Relaxed structures from a DFT study of Ge on Si's site next to a vacancy of O in SiO2 (P3221)

They can include metastable forms, forms that only their symmetry keeps from distorting, and reference structures, such as a clean host or a free molecule. Many lattices were held, and may come from another functional. Learned potentials proposed many of the starting structures, and made any amorphous part.

A supercell with the defect (1 Ge, 95 O and 47 Si atoms), relaxed in r2SCAN:
143
Lattice="-12.2981 4.2602 0 -2.4596 -12.7805 0 7.3788 4.2602 10.8321" pbc="T T T"
Si -8.558 -6.243 0
Si -10.985 -1.992 0
Si -6.054 -2.016 0.005
Si -1.145 -1.998 0.011
Si -3.554 -6.304 0.075
O -11.956 -5.821 0.542
O -4.642 -10.238 0.634
O -7.089 -6.039 0.642
O -9.522 -1.775 0.638
O -4.6 -1.738 0.646
O -7.084 2.522 0.642
O -11.988 2.499 0.66
O -2.154 -5.907 0.767
O -2.166 -10.92 1.154
O -4.624 -6.757 1.191
O -9.577 -6.703 1.164
O -11.998 -2.488 1.161
O -7.059 -2.501 1.175
O -2.148 -2.513 1.171
O -9.528 1.746 1.158
O -4.631 1.768 1.153
Si -3.631 -10.746 1.791
Si -6.094 -6.53 1.815
Si -11.064 -6.424 1.75
Si -8.523 -2.274 1.809
Si -3.607 -2.262 1.809
Si -10.978 1.993 1.816
Si -6.089 1.999 1.802
Si -1.129 -6.504 1.867
O -1.685 -7.921 2.412
O -11.601 -7.814 2.385
O -9.05 -3.657 2.446
O -4.146 -3.653 2.425
O -6.609 0.607 2.432
O -1.696 0.638 2.418
O -6.613 -7.914 2.459
O -11.508 0.607 2.455
O -3.596 -9.647 2.983
O -6.028 -5.406 2.975
O -10.982 -5.346 2.967
O -8.467 -1.161 2.98
O 1.413 -1.161 2.99
O -3.544 -1.149 2.977
O -6.024 3.101 2.984
O -1.016 -5.456 3.085
Si -7.559 -8.522 3.62
Si -2.619 -8.524 3.597
Si -5.082 -4.259 3.598
Si -10.009 -4.236 3.614
Si -7.535 -0.005 3.609
Si -2.622 0.024 3.591
Si -9.96 4.276 3.596
Si -0.12 -4.242 3.655
O -8.5 -7.371 4.244
O -3.522 -7.345 4.222
O -6.009 -3.096 4.221
O -1.093 -3.095 4.236
O -8.474 1.138 4.247
O -3.57 1.163 4.232
O -10.888 -3.042 4.258
O 1.385 1.109 4.303
O -8.96 3.654 4.723
O -1.679 -9.149 4.754
O -9.092 -4.873 4.785
O -4.151 -4.863 4.774
O 0.826 -4.802 4.843
O -6.599 -0.608 4.786
O -1.684 -0.581 4.761
O -4.183 3.649 4.805
Si -8.552 -6.255 5.414
Si -3.614 -6.249 5.404
Si -6.072 -2.001 5.405
Si -1.166 -1.968 5.395
Si -8.523 2.256 5.414
Si -3.626 2.264 5.416
Si 1.306 2.262 5.428
Si 1.327 -6.213 5.452
O -7.081 -6.027 6.036
O 0.296 -1.732 6.024
O -2.156 2.51 6.031
O -2.162 -6.006 6.058
O -4.618 -1.768 6.059
O -9.526 -1.726 6.132
O -7.081 2.376 6.133
O 2.762 2.522 6.073
O -4.621 -6.79 6.546
O 0.301 -6.744 6.583
O -7.071 -2.532 6.56
O -2.149 -2.475 6.571
O 2.737 -2.471 6.562
O -4.59 1.734 6.604
O 0.301 1.781 6.6
O -7.077 6.019 6.593
Si -6.076 -6.542 7.196
Si -1.165 -6.522 7.22
Si -8.505 -2.296 7.248
Si -3.611 -2.277 7.22
Si 1.271 -2.255 7.196
Si -1.173 2.007 7.213
Si 3.759 1.995 7.231
Si -6.036 1.937 7.286
O -1.685 -7.916 7.844
O -4.097 -3.683 7.838
O 0.741 -3.637 7.839
O -1.711 0.622 7.839
O 3.23 0.599 7.844
O -4.154 4.855 7.835
O -9.056 -3.677 7.866
O -6.444 0.539 8.017
O 3.925 -5.464 8.447
O -5.987 -5.438 8.365
O -1.115 -5.411 8.394
O -3.56 -1.16 8.394
O 1.329 -1.147 8.369
O -5.996 3.086 8.422
O -1.122 3.122 8.384
O 3.825 3.095 8.415
Si 2.301 -8.53 9.042
Si -5.079 -4.259 8.997
Si -0.189 -4.248 9.017
Si 2.322 -0.054 9.011
Si -2.625 0 9.019
Si -5.065 4.259 9.029
Si -0.158 4.252 9.016
Si -7.365 -0.159 9.148
O -6.053 -3.103 9.525
O 1.373 -7.363 9.658
O -1.123 -3.105 9.666
O -3.568 1.143 9.666
O 1.431 1.078 9.727
O -5.995 5.411 9.668
O -1.07 5.411 9.665
O 4.078 -3.321 9.941
O 3.298 -0.774 10.078
O -4.167 -4.867 10.192
O 0.76 -4.859 10.175
O -1.659 -0.59 10.172
O 0.786 3.602 10.156
O 5.694 3.646 10.214
O -4.114 3.659 10.192
Ge -6.174 -1.715 10.621
Si 1.286 -6.24 10.821
Si -1.162 6.536 10.823
